Relaxed structures: R-3m Sb(0001) on Fd-3m ZrMo2(100)

9 cells of Sb(0001) on 5 of ZrMo2(100), with [10-10] along [001]; the film is strained by +1.2% and −2.6% in the plane and +0.9% along its normal. The learned potential PET-MAD placed the film on the substrate, for up to three pairs of terminations. DFT then relaxed up to 6 Å on each side of the interface, with the rest of the substrate held and the rest of the film rigid, and the same atoms of each slab alone.

The interface (Mo70Sb72Zr35), relaxed in r2SCAN+rVV10:
177
Lattice="5.3648 5.3648 0 -16.0945 10.7296 0 0 0 40.32" pbc="T T F"
Zr 0.044 2.687 6.824
Zr -10.685 8.051 6.824
Zr -5.321 8.051 6.824
Zr 0.044 8.051 6.824
Zr -10.685 13.416 6.824
Mo -2.664 4.118 7.592
Mo 2.701 4.118 7.592
Mo -8.04 6.612 7.592
Mo -2.675 6.612 7.592
Mo 2.69 6.612 7.592
Mo -13.393 9.483 7.592
Mo -8.028 9.483 7.592
Mo -2.664 9.483 7.592
Mo -13.405 11.977 7.592
Mo -8.04 11.977 7.592
Zr -5.351 5.365 8.476
Zr 0.014 5.365 8.476
Zr -16.081 10.729 8.476
Zr -10.716 10.729 8.476
Zr -5.351 10.729 8.476
Mo -4.015 2.682 9.408
Mo -1.334 2.682 9.396
Mo 1.35 2.682 9.408
Mo -12.063 8.047 9.396
Mo -9.38 8.047 9.408
Mo -6.698 8.047 9.396
Mo -4.015 8.047 9.408
Mo -1.334 8.047 9.396
Mo -12.063 13.412 9.396
Mo -9.38 13.412 9.408
Zr -8.042 5.365 10.336
Zr -2.677 5.365 10.336
Zr 2.688 5.365 10.336
Zr -13.407 10.73 10.336
Zr -8.042 10.73 10.336
Mo 0.001 1.332 11.267
Mo -5.364 4.025 11.266
Mo 0.001 4.025 11.266
Mo -5.364 6.697 11.267
Mo 0.001 6.697 11.267
Mo -10.729 9.39 11.266
Mo -5.364 9.39 11.266
Mo -10.729 12.062 11.267
Mo -5.364 12.062 11.267
Mo -10.729 14.755 11.266
Zr -2.682 2.682 12.216
Zr 2.682 2.682 12.216
Zr -8.047 8.047 12.216
Zr -2.682 8.047 12.216
Zr -8.047 13.412 12.216
Mo -6.706 5.365 13.165
Mo -4.024 5.365 13.165
Mo -1.341 5.365 13.165
Mo 1.341 5.365 13.165
Mo 4.024 5.365 13.165
Mo -14.753 10.73 13.165
Mo -12.071 10.73 13.165
Mo -9.388 10.73 13.165
Mo -6.706 10.73 13.165
Mo -4.024 10.73 13.165
Zr 0.01 2.674 14.086
Zr -10.727 8.042 14.107
Zr -0.022 8.043 14.088
Zr -5.365 8.055 14.108
Zr -10.733 13.41 14.107
Mo -2.677 4.027 15.01
Mo -2.676 6.734 15.043
Mo 2.677 4.024 15.078
Mo -8.034 6.685 15.095
Mo 2.675 6.66 15.055
Mo -13.406 9.398 15.057
Mo -8.043 9.403 15.093
Mo -2.679 9.407 15.085
Mo -13.406 12.067 15.069
Mo -8.046 12.051 15.089
Zr -5.358 5.365 16.009
Zr 0.006 5.353 16.006
Zr -10.734 10.715 16.034
Zr -10.732 16.087 16.031
Zr -5.352 10.738 16.058
Mo -1.306 2.629 16.845
Mo 1.32 8.018 16.82
Mo 1.281 2.714 16.888
Mo -9.41 8.034 16.912
Mo -6.655 8.028 16.927
Mo -9.426 13.399 16.884
Mo -6.677 13.382 16.935
Mo -3.978 8.085 16.961
Mo -1.312 8.065 16.989
Mo -12.053 13.428 16.96
Zr -2.631 5.341 17.711
Zr -13.439 10.715 17.867
Zr -8.065 10.727 17.947
Zr -7.979 5.327 18.023
Zr 2.66 5.365 18.017
Mo -5.244 4.024 18.799
Mo -5.094 6.626 18.828
Mo -5.338 9.413 18.847
Mo -0.105 1.372 18.889
Mo -0.043 4.108 18.911
Mo 0.024 6.67 18.922
Mo -10.753 9.42 18.931
Mo -10.738 11.977 18.925
Mo -10.817 14.743 18.864
Mo -5.4 12.037 18.977
Sb -2.69 2.773 19.285
Sb 2.523 2.608 19.388
Sb -8.04 8.061 19.395
Sb -8.193 13.394 19.378
Sb -2.486 6.378 20.416
Sb -12.773 10.618 20.845
Sb -6.349 5.372 20.961
Sb -3.789 10.763 20.961
Sb 1.334 5.39 21.089
Sb 4.251 5.383 21.116
Sb -6.738 10.496 21.112
Sb -9.515 10.733 21.159
Sb -4.801 8.011 21.303
Sb -0.03 2.834 21.525
Sb -0.104 8.021 21.506
Sb -11.02 8.18 21.48
Sb -11.161 13.213 21.478
Sb -2.628 4.054 22.291
Sb -0.838 5.853 24.407
Sb -1.982 1.756 24.498
Sb 2.219 2.938 24.465
Sb -4.919 4.739 24.491
Sb -7.93 7.702 24.453
Sb -3.729 8.916 24.497
Sb -10.911 10.688 24.497
Sb -6.739 11.871 24.486
Sb -9.715 14.861 24.452
Sb -0.187 3.521 26.008
Sb 3.985 4.713 26.008
Sb -7.34 5.309 26.008
Sb -3.168 6.501 26.008
Sb 1.005 7.693 26.008
Sb -10.321 8.29 26.008
Sb -6.148 9.482 26.008
Sb -13.301 11.27 26.008
Sb -9.129 12.462 26.008
Sb 0.419 1.148 28.285
Sb -2.562 4.128 28.285
Sb 1.611 5.32 28.285
Sb -5.542 7.109 28.285
Sb -1.37 8.301 28.285
Sb -12.695 8.897 28.285
Sb -8.523 10.089 28.285
Sb -4.35 11.281 28.285
Sb -11.503 13.07 28.285
Sb -1.985 1.723 29.791
Sb 2.188 2.915 29.791
Sb -4.965 4.704 29.791
Sb -0.793 5.896 29.791
Sb -7.946 7.684 29.791
Sb -3.773 8.876 29.791
Sb -10.926 10.665 29.791
Sb -6.753 11.857 29.791
Sb -9.734 14.837 29.791
Sb -0.235 3.475 32.139
Sb 3.938 4.667 32.139
Sb -7.388 5.263 32.139
Sb -3.215 6.455 32.139
Sb 0.958 7.647 32.139
Sb -10.368 8.244 32.139
Sb -6.196 9.436 32.139
Sb -13.349 11.224 32.139
Sb -9.176 12.416 32.139
Sb 0.342 1.069 33.658
Sb -2.638 4.049 33.658
Sb 1.535 5.241 33.658
Sb -5.618 7.03 33.658
Sb -1.446 8.222 33.658
Sb -12.772 8.818 33.658
Sb -8.599 10.01 33.658
Sb -4.426 11.202 33.658
Sb -11.579 12.991 33.658

The strained slab of R-3m Sb(0001) alone (Sb72), relaxed in r2SCAN+rVV10:
72
Lattice="5.3648 5.3648 0 -16.0945 10.7296 0 0 0 26.88" pbc="T T F"
Sb 0.062 3.396 6.929
Sb 4.234 4.588 6.928
Sb -7.09 5.183 6.931
Sb -2.917 6.376 6.93
Sb 1.255 7.568 6.929
Sb -10.072 8.164 6.931
Sb -5.898 9.356 6.931
Sb -13.053 11.145 6.929
Sb -8.88 12.338 6.93
Sb 0.65 1.005 8.457
Sb -2.329 3.985 8.457
Sb 1.844 5.177 8.457
Sb -5.309 6.965 8.457
Sb -1.136 8.157 8.457
Sb -12.464 8.755 8.457
Sb -8.29 9.947 8.457
Sb -4.117 11.138 8.457
Sb -11.272 12.928 8.457
Sb -1.782 1.546 10.783
Sb 2.391 2.738 10.783
Sb -4.762 4.526 10.783
Sb -0.59 5.718 10.783
Sb -7.743 7.507 10.783
Sb -3.57 8.699 10.783
Sb -10.723 10.487 10.783
Sb -6.55 11.679 10.783
Sb -9.531 14.66 10.783
Sb -0.004 3.324 12.303
Sb 4.169 4.516 12.303
Sb -7.157 5.112 12.303
Sb -2.985 6.305 12.303
Sb 1.188 7.497 12.303
Sb -10.138 8.093 12.303
Sb -5.965 9.285 12.303
Sb -13.118 11.073 12.303
Sb -8.945 12.265 12.303
Sb 0.602 0.951 14.581
Sb -2.379 3.932 14.581
Sb 1.794 5.124 14.581
Sb -5.359 6.912 14.581
Sb -1.187 8.104 14.581
Sb -12.512 8.7 14.581
Sb -8.34 9.893 14.581
Sb -4.167 11.085 14.581
Sb -11.32 12.873 14.581
Sb -1.802 1.527 16.087
Sb 2.371 2.719 16.087
Sb -4.782 4.507 16.087
Sb -0.609 5.699 16.087
Sb -7.763 7.488 16.087
Sb -3.59 8.68 16.087
Sb -10.743 10.468 16.087
Sb -6.57 11.66 16.087
Sb -9.551 14.641 16.087
Sb -0.052 3.278 18.435
Sb 4.121 4.47 18.435
Sb -7.205 5.067 18.435
Sb -3.032 6.259 18.435
Sb 1.141 7.451 18.435
Sb -10.185 8.047 18.435
Sb -6.012 9.239 18.435
Sb -13.165 11.027 18.435
Sb -8.993 12.22 18.435
Sb 0.526 0.872 19.953
Sb -2.455 3.853 19.953
Sb 1.718 5.045 19.953
Sb -5.435 6.833 19.953
Sb -1.263 8.025 19.953
Sb -12.588 8.621 19.953
Sb -8.416 9.813 19.953
Sb -4.243 11.006 19.953
Sb -11.396 12.794 19.953

The interface (Mo70Sb72Zr35), relaxed in r2SCAN+rVV10:
177
Lattice="5.3648 5.3648 0 -16.0945 10.7296 0 0 0 40.32" pbc="T T F"
Mo -2.675 4.184 6.936
Mo 2.69 4.184 6.936
Mo -8.046 6.521 6.934
Mo -2.682 6.521 6.934
Mo 2.683 6.521 6.934
Mo -13.405 9.549 6.936
Mo -8.04 9.549 6.936
Mo -2.675 9.549 6.936
Mo -13.411 11.886 6.934
Mo -8.046 11.886 6.934
Zr -5.359 5.365 7.754
Zr 0.006 5.365 7.754
Zr -16.089 10.73 7.754
Zr -10.724 10.73 7.754
Zr -5.359 10.73 7.754
Mo -4.015 2.686 8.627
Mo -1.332 2.683 8.627
Mo 1.35 2.686 8.627
Mo -12.062 8.048 8.627
Mo -6.697 8.048 8.627
Mo -1.332 8.048 8.627
Mo -9.379 8.051 8.627
Mo -4.015 8.051 8.627
Mo -12.062 13.412 8.627
Mo -9.379 13.415 8.627
Zr -8.041 5.366 9.627
Zr -2.676 5.366 9.627
Zr 2.689 5.366 9.627
Zr -13.406 10.731 9.627
Zr -8.041 10.731 9.627
Mo 0.004 1.341 10.51
Mo -5.36 4.02 10.515
Mo 0.004 4.02 10.515
Mo -5.361 6.706 10.51
Mo 0.004 6.706 10.51
Mo -10.725 9.385 10.515
Mo -5.36 9.385 10.515
Mo -10.726 12.071 10.51
Mo -5.361 12.071 10.51
Mo -10.725 14.75 10.515
Zr -2.68 2.683 11.473
Zr 2.685 2.682 11.473
Zr -8.045 8.047 11.473
Zr -2.68 8.047 11.473
Zr -8.045 13.412 11.473
Mo -6.706 5.365 12.422
Mo -4.024 5.365 12.422
Mo -1.341 5.365 12.422
Mo 1.341 5.365 12.422
Mo 4.024 5.365 12.422
Mo -14.753 10.73 12.422
Mo -12.071 10.73 12.422
Mo -9.388 10.73 12.422
Mo -6.706 10.73 12.422
Mo -4.024 10.73 12.422
Zr 0 2.682 13.371
Zr -10.73 8.047 13.371
Zr -5.365 8.047 13.371
Zr 0 8.047 13.371
Zr -10.73 13.412 13.371
Mo -2.675 4.025 14.293
Mo 2.683 4.014 14.31
Mo -8.042 6.677 14.348
Mo -2.689 6.728 14.31
Mo 2.686 6.71 14.295
Mo -13.418 9.389 14.308
Mo -8.037 9.36 14.293
Mo -2.683 9.4 14.348
Mo -13.418 12.073 14.312
Mo -8.045 12.075 14.294
Zr 0.002 5.369 15.202
Zr -10.738 10.718 15.192
Zr 0 0.001 15.286
Zr -5.365 5.368 15.306
Zr -5.356 10.71 15.299
Mo -4.016 2.691 16.175
Mo -1.332 2.679 16.214
Mo 1.339 2.683 16.249
Mo -9.375 8.009 16.204
Mo -6.683 8.016 16.223
Mo -1.345 8.073 16.234
Mo -12.074 13.41 16.214
Mo -9.388 13.421 16.21
Mo -6.714 13.393 16.19
Mo -4.025 8.067 16.252
Zr -2.656 5.383 17.018
Zr 2.662 5.37 17.037
Zr -8.045 10.696 16.978
Zr -13.418 10.723 17.09
Zr -2.687 10.711 17.263
Mo -10.693 11.928 17.921
Mo 0.003 4.204 17.973
Mo 0.002 6.621 18.036
Mo -10.718 9.483 17.951
Mo 0.016 1.255 18.1
Mo -5.333 4.038 18.141
Mo -5.313 6.658 18.167
Mo -5.367 9.432 18.172
Mo -5.374 12.08 18.177
Mo -10.705 14.797 18.163
Zr -2.704 2.665 18.91
Zr -8.028 8.007 18.981
Zr -13.37 13.357 19.005
Zr -8.011 13.474 18.98
Zr -2.639 8.066 19.127
Sb -3.32 5.339 19.81
Sb -7.447 10.788 19.761
Sb 3.392 5.336 19.884
Sb -14.313 10.721 20.029
Sb -6.621 5.239 20.327
Sb -0.116 2.989 20.438
Sb -4.127 10.869 20.371
Sb -10.578 12.802 20.414
Sb -10.752 8.73 20.505
Sb 0.144 7.162 20.681
Sb -5.373 8.049 20.67
Sb -8.139 8.941 21.864
Sb -3.204 3.453 22.008
Sb -8.049 13.75 21.997
Sb -2.312 7.812 22.109
Sb -12.793 12.946 22.112
Sb -0.262 0.604 22.209
Sb 1.129 4.788 22.268
Sb -5.836 4.189 24.224
Sb -1.577 5.416 24.171
Sb -11.819 10.216 24.229
Sb -10.619 14.342 24.227
Sb 2.587 6.615 24.279
Sb -8.795 7.172 24.345
Sb -4.609 8.389 24.341
Sb -7.605 11.405 24.263
Sb 1.268 2.42 24.354
Sb -1.059 3.005 25.831
Sb 3.114 4.197 25.831
Sb -4.04 5.986 25.831
Sb 0.133 7.178 25.831
Sb -11.193 7.774 25.831
Sb -7.02 8.966 25.831
Sb -2.847 10.158 25.831
Sb -14.173 10.754 25.831
Sb -10 11.946 25.831
Sb -0.453 0.632 28.108
Sb -3.434 3.613 28.108
Sb 0.739 4.805 28.108
Sb -6.414 6.593 28.108
Sb -2.241 7.785 28.108
Sb -9.395 9.573 28.108
Sb -5.222 10.766 28.108
Sb -12.375 12.554 28.108
Sb -8.202 13.746 28.108
Sb 1.316 2.4 29.615
Sb -5.837 4.188 29.615
Sb -1.664 5.38 29.615
Sb 2.508 6.572 29.615
Sb -8.817 7.169 29.615
Sb -4.645 8.361 29.615
Sb -11.798 10.149 29.615
Sb -7.625 11.341 29.615
Sb -10.606 14.322 29.615
Sb -1.106 2.959 31.962
Sb 3.066 4.151 31.962
Sb -4.087 5.94 31.962
Sb 0.086 7.132 31.962
Sb -11.24 7.728 31.962
Sb -7.067 8.92 31.962
Sb -2.895 10.112 31.962
Sb -14.22 10.708 31.962
Sb -10.048 11.901 31.962
Sb -0.529 0.553 33.481
Sb -3.51 3.534 33.481
Sb 0.663 4.726 33.481
Sb -6.49 6.514 33.481
Sb -2.318 7.706 33.481
Sb -9.471 9.495 33.481
Sb -5.298 10.687 33.481
Sb -12.451 12.475 33.481
Sb -8.279 13.667 33.481
